Relaxed structures from a DFT study of Co(Me-amd) adsorbed on Co/Si-terminated CoSi(100)

They can include metastable forms and reference structures, such as a clean host or a free molecule. Learned potentials proposed many of the starting structures, and made any amorphous part.

A slab (C4Co49H9N2Si48, net moment 1.5 μB), relaxed in rev-vdW-DF2 with the first 48 atoms held:
112
Lattice="12.4992 0 0 -3.1248 9.3744 0 0 0 25" pbc="T T F"
Co 0 2.219 6
Co 6.25 2.219 6
Co 3.125 5.344 6
Co 9.374 5.344 6
Co 0 8.469 6
Co 6.25 8.469 6
Si 0.983 0 6.055
Si 7.232 0 6.055
Si 4.107 3.125 6.055
Si 10.357 3.125 6.055
Si 0.983 6.25 6.055
Si 7.232 6.25 6.055
Si 4.687 0.58 6.874
Si 10.937 0.58 6.874
Co 2.468 1.562 6.929
Co 8.718 1.562 6.929
Si 1.562 3.704 6.874
Si 7.812 3.704 6.874
Co -0.657 4.687 6.929
Co 5.593 4.687 6.929
Si -1.562 6.829 6.874
Si 4.687 6.829 6.874
Co 2.468 7.812 6.929
Co 8.718 7.812 6.929
Co 4.687 2.468 8.21
Co 10.937 2.468 8.21
Co 1.562 5.593 8.21
Co 7.812 5.593 8.21
Co -1.562 8.718 8.21
Co 4.687 8.718 8.21
Si 0.58 1.562 8.264
Si 6.829 1.562 8.264
Si 3.704 4.687 8.264
Si 9.954 4.687 8.264
Si 0.58 7.812 8.264
Si 6.829 7.812 8.264
Co 5.344 0 9.139
Co 11.594 0 9.139
Si 3.125 0.983 9.084
Si 9.374 0.983 9.084
Co 2.219 3.125 9.139
Co 8.469 3.125 9.139
Si 0 4.107 9.084
Si 6.25 4.107 9.084
Co -0.906 6.25 9.139
Co 5.344 6.25 9.139
Si 3.125 7.232 9.084
Si 9.374 7.232 9.084
Co 0.009 2.232 10.43
Co 6.256 2.214 10.43
Co 3.155 5.335 10.411
Co 9.383 5.342 10.423
Co 0.008 8.462 10.427
Co 6.259 8.464 10.426
Si 0.976 0.01 10.497
Si 7.233 0.004 10.491
Si 4.11 3.118 10.498
Si 10.354 3.137 10.505
Si 1 6.226 10.453
Si 7.236 6.244 10.499
Si 4.682 0.566 11.332
Si 10.931 0.59 11.283
Co 2.485 1.532 11.336
Co 8.722 1.543 11.31
Si 1.577 3.684 11.293
Si 7.816 3.697 11.309
Co -0.658 4.702 11.346
Co 5.618 4.662 11.311
Si -1.57 6.811 11.303
Si 4.7 6.817 11.307
Co 2.514 7.781 11.287
Co 8.726 7.779 11.321
Co 4.724 2.484 12.623
Co 10.978 2.512 12.625
Co 1.634 5.587 12.561
Co 7.879 5.62 12.63
Si 0.634 7.708 12.607
Co -1.584 8.678 12.595
Co 4.716 8.74 12.614
Si 6.85 7.808 12.82
Si 6.831 1.521 12.865
Si 0.619 1.557 12.871
Si 3.753 4.679 12.855
Si 9.996 4.694 12.892
Co 8.446 9.357 13.343
Co 2.204 3.118 13.411
Co 8.45 3.073 13.411
Co 5.348 6.205 13.412
Si 9.463 0.949 13.453
Si 0.095 4.072 13.467
Si 6.344 4.073 13.473
Co -0.862 6.205 13.54
Si 3.224 7.185 13.493
Co 2.161 9.278 13.472
Si 3.178 1.062 13.603
Si 9.444 7.188 13.585
Co 0.003 8.424 14.547
N -0.797 6.779 15.441
N 9.392 7.143 15.45
H 7.306 7.169 15.483
H 1.16 6.028 15.597
C -1.954 7.061 16.118
C 8.138 7.365 16.174
C 0.311 6.224 16.261
H 8.046 8.402 16.537
H 0.005 5.27 16.723
H 8.044 6.668 17.02
H 0.646 6.914 17.052
C -1.942 7.231 17.611
H 9.766 7.915 17.938
H -0.981 7.626 17.958
H 10.394 6.263 18.114

A slab (C4Co49H9N2Si48), relaxed in rev-vdW-DF2 with the first 48 atoms held:
112
Lattice="12.4992 0 0 -3.1248 9.3744 0 0 0 25" pbc="T T F"
Co 0 2.219 6
Co 6.25 2.219 6
Co 3.125 5.344 6
Co 9.374 5.344 6
Co 0 8.469 6
Co 6.25 8.469 6
Si 0.983 0 6.055
Si 7.232 0 6.055
Si 4.107 3.125 6.055
Si 10.357 3.125 6.055
Si 0.983 6.25 6.055
Si 7.232 6.25 6.055
Si 4.687 0.58 6.874
Si 10.937 0.58 6.874
Co 2.468 1.562 6.929
Co 8.718 1.562 6.929
Si 1.562 3.704 6.874
Si 7.812 3.704 6.874
Co -0.657 4.687 6.929
Co 5.593 4.687 6.929
Si -1.562 6.829 6.874
Si 4.687 6.829 6.874
Co 2.468 7.812 6.929
Co 8.718 7.812 6.929
Co 4.687 2.468 8.21
Co 10.937 2.468 8.21
Co 1.562 5.593 8.21
Co 7.812 5.593 8.21
Co -1.562 8.718 8.21
Co 4.687 8.718 8.21
Si 0.58 1.562 8.264
Si 6.829 1.562 8.264
Si 3.704 4.687 8.264
Si 9.954 4.687 8.264
Si 0.58 7.812 8.264
Si 6.829 7.812 8.264
Co 5.344 0 9.139
Co 11.594 0 9.139
Si 3.125 0.983 9.084
Si 9.374 0.983 9.084
Co 2.219 3.125 9.139
Co 8.469 3.125 9.139
Si 0 4.107 9.084
Si 6.25 4.107 9.084
Co -0.906 6.25 9.139
Co 5.344 6.25 9.139
Si 3.125 7.232 9.084
Si 9.374 7.232 9.084
Co 0.012 2.217 10.427
Co 6.263 2.211 10.434
Co 9.38 5.338 10.429
Co 3.134 5.355 10.432
Co 0.012 8.466 10.424
Co 6.275 8.457 10.41
Si 4.111 3.14 10.492
Si 10.359 3.129 10.487
Si 7.232 6.241 10.497
Si 0.982 6.263 10.508
Si -2.142 9.368 10.492
Si 4.12 9.353 10.462
Si 4.69 0.57 11.309
Si 10.951 0.565 11.298
Co 8.753 1.528 11.284
Co 2.474 1.55 11.286
Si 1.561 3.712 11.301
Si 7.809 3.689 11.335
Co -0.646 4.665 11.311
Co 5.609 4.662 11.336
Si -1.556 6.817 11.303
Si 4.696 6.814 11.299
Co 8.74 7.782 11.31
Co 2.464 7.832 11.352
Co 4.69 2.451 12.611
Co 10.972 2.49 12.605
Co 1.604 5.628 12.632
Co 7.842 5.612 12.62
Co -1.508 8.734 12.62
Co 4.751 8.719 12.573
Si 6.878 1.469 12.664
Si 0.598 1.561 12.833
Si 9.958 4.653 12.848
Si 3.737 4.676 12.866
Si 0.634 7.803 12.91
Si 6.869 7.796 12.855
Si 3.141 0.963 13.401
Co 8.448 3.04 13.446
Co 2.192 3.088 13.405
Co -0.922 6.198 13.405
Co 5.322 6.236 13.418
Co 8.475 9.322 13.4
Si 9.485 0.928 13.451
Si 0.086 4.076 13.47
Si 3.213 7.208 13.478
Si 9.464 7.186 13.473
Si 6.308 4.16 13.595
Co 2.216 9.328 13.618
Co 6.302 2.197 14.632
N 5.401 0.596 15.463
H 3.377 1.052 15.846
N 7.323 1.479 16.123
C 6.61 0.393 16.179
H 4.654 7.983 16.236
C 4.24 0.603 16.363
H 9.301 0.774 16.472
H 9.088 2.545 16.456
H 0.833 8.954 16.668
C 8.626 1.598 16.759
C 3.862 8.48 16.828
H 3.004 7.798 16.878
H 4.446 1.207 17.264
H 4.261 8.649 17.84
H 8.511 1.591 17.856

A slab (C4Co49H9N2Si48, net moment 1.3 μB), relaxed in rev-vdW-DF2 with the first 48 atoms held:
112
Lattice="12.4992 0 0 -3.1248 9.3744 0 0 0 25" pbc="T T F"
Co 0 2.219 6
Co 6.25 2.219 6
Co 3.125 5.344 6
Co 9.374 5.344 6
Co 0 8.469 6
Co 6.25 8.469 6
Si 0.983 0 6.055
Si 7.232 0 6.055
Si 4.107 3.125 6.055
Si 10.357 3.125 6.055
Si 0.983 6.25 6.055
Si 7.232 6.25 6.055
Si 4.687 0.58 6.874
Si 10.937 0.58 6.874
Co 2.468 1.562 6.929
Co 8.718 1.562 6.929
Si 1.562 3.704 6.874
Si 7.812 3.704 6.874
Co -0.657 4.687 6.929
Co 5.593 4.687 6.929
Si -1.562 6.829 6.874
Si 4.687 6.829 6.874
Co 2.468 7.812 6.929
Co 8.718 7.812 6.929
Co 4.687 2.468 8.21
Co 10.937 2.468 8.21
Co 1.562 5.593 8.21
Co 7.812 5.593 8.21
Co -1.562 8.718 8.21
Co 4.687 8.718 8.21
Si 0.58 1.562 8.264
Si 6.829 1.562 8.264
Si 3.704 4.687 8.264
Si 9.954 4.687 8.264
Si 0.58 7.812 8.264
Si 6.829 7.812 8.264
Co 5.344 0 9.139
Co 11.594 0 9.139
Si 3.125 0.983 9.084
Si 9.374 0.983 9.084
Co 2.219 3.125 9.139
Co 8.469 3.125 9.139
Si 0 4.107 9.084
Si 6.25 4.107 9.084
Co -0.906 6.25 9.139
Co 5.344 6.25 9.139
Si 3.125 7.232 9.084
Si 9.374 7.232 9.084
Co 0.008 2.216 10.421
Co 6.272 2.218 10.42
Co 3.132 5.343 10.418
Co 9.384 5.34 10.426
Co 0.01 8.48 10.428
Co 6.269 8.462 10.424
Si 0.984 0.012 10.506
Si 4.114 3.106 10.498
Si 10.356 3.119 10.498
Si 7.233 6.24 10.505
Si 0.976 6.26 10.466
Si 4.114 9.373 10.494
Si 4.695 0.563 11.294
Si 10.952 0.565 11.307
Co 8.749 1.529 11.312
Si 1.558 3.684 11.322
Si 7.818 3.686 11.315
Co 5.622 4.648 11.325
Co -0.653 4.667 11.299
Si -1.562 6.83 11.302
Si 4.714 6.821 11.302
Co 2.49 7.787 11.292
Co 8.734 7.783 11.318
Co 2.475 1.556 11.352
Co 4.762 2.424 12.608
Co 11.009 2.488 12.621
Co 1.561 5.65 12.565
Co 7.851 5.593 12.629
Co -1.516 8.749 12.624
Co 4.744 8.717 12.606
Si 3.655 4.742 12.652
Si 9.989 4.678 12.849
Si 0.603 7.836 12.825
Si 6.889 1.543 12.852
Si 0.639 1.556 12.884
Si 6.853 7.757 12.871
Co 8.497 3.061 13.41
Si 0.077 4.099 13.443
Co -0.913 6.216 13.407
Co 2.255 9.313 13.371
Co 8.465 9.318 13.411
Si 9.485 0.931 13.468
Co 2.243 3.106 13.512
Co 5.278 6.161 13.471
Si 3.193 7.208 13.482
Si 9.47 7.193 13.473
Si 3.234 0.932 13.604
Si 6.403 4.037 13.59
Co 4.386 3.979 14.56
N 3.056 0.888 15.469
N 2.732 3.199 15.451
H 0 8.176 15.478
H 2.021 5.171 15.565
C 2.938 2.034 16.139
C 2.171 4.321 16.24
C 0.105 9.001 16.194
H 1.189 4.044 16.662
H 1.102 8.926 16.661
H -0.673 8.88 16.962
H 2.834 4.644 17.059
C 2.986 2.042 17.641
H 3.558 1.195 18.031
H 3.439 2.966 18.017
H 1.966 1.981 18.058

A slab (C4Co49H9N2Si48), relaxed in rev-vdW-DF2 with the first 48 atoms held:
112
Lattice="12.4992 0 0 -3.1248 9.3744 0 0 0 25" pbc="T T F"
Co 0 2.219 6
Co 6.25 2.219 6
Co 3.125 5.344 6
Co 9.374 5.344 6
Co 0 8.469 6
Co 6.25 8.469 6
Si 0.983 0 6.055
Si 7.232 0 6.055
Si 4.107 3.125 6.055
Si 10.357 3.125 6.055
Si 0.983 6.25 6.055
Si 7.232 6.25 6.055
Si 4.687 0.58 6.874
Si 10.937 0.58 6.874
Co 2.468 1.562 6.929
Co 8.718 1.562 6.929
Si 1.562 3.704 6.874
Si 7.812 3.704 6.874
Co -0.657 4.687 6.929
Co 5.593 4.687 6.929
Si -1.562 6.829 6.874
Si 4.687 6.829 6.874
Co 2.468 7.812 6.929
Co 8.718 7.812 6.929
Co 4.687 2.468 8.21
Co 10.937 2.468 8.21
Co 1.562 5.593 8.21
Co 7.812 5.593 8.21
Co -1.562 8.718 8.21
Co 4.687 8.718 8.21
Si 0.58 1.562 8.264
Si 6.829 1.562 8.264
Si 3.704 4.687 8.264
Si 9.954 4.687 8.264
Si 0.58 7.812 8.264
Si 6.829 7.812 8.264
Co 5.344 0 9.139
Co 11.594 0 9.139
Si 3.125 0.983 9.084
Si 9.374 0.983 9.084
Co 2.219 3.125 9.139
Co 8.469 3.125 9.139
Si 0 4.107 9.084
Si 6.25 4.107 9.084
Co -0.906 6.25 9.139
Co 5.344 6.25 9.139
Si 3.125 7.232 9.084
Si 9.374 7.232 9.084
Co 0.013 2.216 10.428
Co 6.265 2.215 10.425
Co 3.125 5.346 10.427
Co 9.383 5.334 10.428
Co 0.009 8.468 10.423
Co 6.271 8.471 10.416
Si 0.986 0.001 10.503
Si 4.105 3.13 10.498
Si 10.358 3.118 10.503
Si 7.234 6.24 10.482
Si 0.976 6.253 10.503
Si 4.121 9.363 10.461
Si 4.679 0.573 11.306
Si 10.957 0.561 11.3
Co 2.49 1.539 11.323
Co 8.765 1.536 11.324
Si 1.562 3.696 11.307
Si 7.823 3.688 11.341
Co -0.652 4.652 11.319
Co 5.594 4.678 11.306
Si -1.555 6.813 11.303
Si 4.674 6.825 11.289
Co 2.469 7.807 11.319
Co 8.74 7.771 11.3
Si 6.887 1.466 12.642
Co 10.973 2.448 12.632
Co 4.726 2.48 12.626
Co 1.596 5.62 12.621
Co 7.83 5.615 12.602
Co -1.499 8.729 12.618
Co 4.731 8.725 12.569
Si 3.717 4.705 12.849
Si 6.857 7.828 12.806
Si 0.615 1.55 12.865
Si 9.953 4.632 12.86
Si 0.628 7.806 12.892
Co 2.208 3.084 13.412
Co -0.925 6.187 13.401
Co 5.294 6.281 13.41
Co 8.505 9.302 13.377
Co 5.342 0.011 13.452
Si 3.218 0.967 13.507
Co 8.502 2.992 13.507
Si 0.082 4.062 13.475
Si 6.218 4.229 13.506
Si 3.188 7.247 13.497
Si 9.47 7.169 13.459
Si 9.502 0.887 13.646
Co 6.433 2.333 14.571
N 8.968 0.645 15.43
N 8.137 2.834 15.426
H 6.707 8.121 15.498
H 8.08 4.919 15.615
C 8.331 1.634 16.072
C 6.04 8.74 16.11
H 5.086 8.198 16.229
C 8.178 4.046 16.272
H 9.148 4.105 16.793
H 7.365 4.084 17.015
H 6.512 8.878 17.095
C 7.959 1.472 17.521
H 7.527 0.48 17.701
H 7.23 2.225 17.833
H 8.85 1.569 18.166

A slab (C4Co49H9N2Si48), relaxed in rev-vdW-DF2 with the first 48 atoms held:
112
Lattice="12.4992 0 0 -3.1248 9.3744 0 0 0 25" pbc="T T F"
Co 0 2.219 6
Co 6.25 2.219 6
Co 3.125 5.344 6
Co 9.374 5.344 6
Co 0 8.469 6
Co 6.25 8.469 6
Si 0.983 0 6.055
Si 7.232 0 6.055
Si 4.107 3.125 6.055
Si 10.357 3.125 6.055
Si 0.983 6.25 6.055
Si 7.232 6.25 6.055
Si 4.687 0.58 6.874
Si 10.937 0.58 6.874
Co 2.468 1.562 6.929
Co 8.718 1.562 6.929
Si 1.562 3.704 6.874
Si 7.812 3.704 6.874
Co -0.657 4.687 6.929
Co 5.593 4.687 6.929
Si -1.562 6.829 6.874
Si 4.687 6.829 6.874
Co 2.468 7.812 6.929
Co 8.718 7.812 6.929
Co 4.687 2.468 8.21
Co 10.937 2.468 8.21
Co 1.562 5.593 8.21
Co 7.812 5.593 8.21
Co -1.562 8.718 8.21
Co 4.687 8.718 8.21
Si 0.58 1.562 8.264
Si 6.829 1.562 8.264
Si 3.704 4.687 8.264
Si 9.954 4.687 8.264
Si 0.58 7.812 8.264
Si 6.829 7.812 8.264
Co 5.344 0 9.139
Co 11.594 0 9.139
Si 3.125 0.983 9.084
Si 9.374 0.983 9.084
Co 2.219 3.125 9.139
Co 8.469 3.125 9.139
Si 0 4.107 9.084
Si 6.25 4.107 9.084
Co -0.906 6.25 9.139
Co 5.344 6.25 9.139
Si 3.125 7.232 9.084
Si 9.374 7.232 9.084
Co 0.007 2.217 10.422
Co 6.274 2.224 10.413
Co 3.143 5.341 10.431
Co 9.392 5.34 10.424
Co 0.003 8.472 10.426
Co 6.256 8.457 10.429
Si 0.976 0.005 10.501
Si 4.119 3.115 10.467
Si 10.363 3.122 10.501
Si 0.981 6.257 10.494
Si 7.237 6.253 10.488
Si 4.11 9.366 10.489
Si 4.68 0.579 11.287
Si 10.939 0.564 11.306
Co 8.737 1.523 11.305
Co 2.468 1.561 11.318
Si 1.554 3.695 11.304
Si 7.844 3.687 11.296
Co -0.637 4.663 11.32
Co 5.631 4.674 11.322
Si -1.563 6.822 11.306
Co 2.474 7.805 11.302
Co 8.723 7.785 11.314
Si 4.696 6.809 11.355
Co 4.745 2.476 12.576
Co 10.995 2.48 12.623
Co 1.591 5.6 12.604
Co 7.872 5.601 12.601
Co -1.529 8.747 12.616
Co 4.702 8.716 12.614
Si 3.756 4.607 12.682
Si 6.875 1.539 12.849
Si 0.59 7.825 12.834
Si 0.621 1.558 12.886
Si 9.997 4.672 12.859
Si 6.828 7.756 12.868
Co 5.292 0.023 13.406
Co 2.212 3.135 13.45
Co 8.497 3.055 13.396
Co -0.918 6.212 13.413
Co 8.445 9.315 13.406
Si 9.464 0.92 13.468
Si 3.185 0.988 13.478
Si 6.406 4.004 13.451
Si 0.092 4.097 13.509
Si 9.463 7.197 13.477
Si 3.066 7.328 13.515
Co 5.408 6.08 13.567
Co 3.298 5.439 14.656
N 4.939 6.217 15.467
H 4.845 8.312 15.584
H 4.629 2.205 15.994
N 4.118 4.248 16.052
C 5.135 5.042 16.215
C 5.157 7.465 16.209
H 6.226 7.599 16.452
H 3.014 2.579 16.628
C 4.058 2.914 16.62
H 7.211 5.344 16.602
H 6.592 3.759 17.14
C 6.354 4.826 17.054
H 4.57 7.473 17.145
H 4.453 2.886 17.649
H 6.205 5.23 18.07
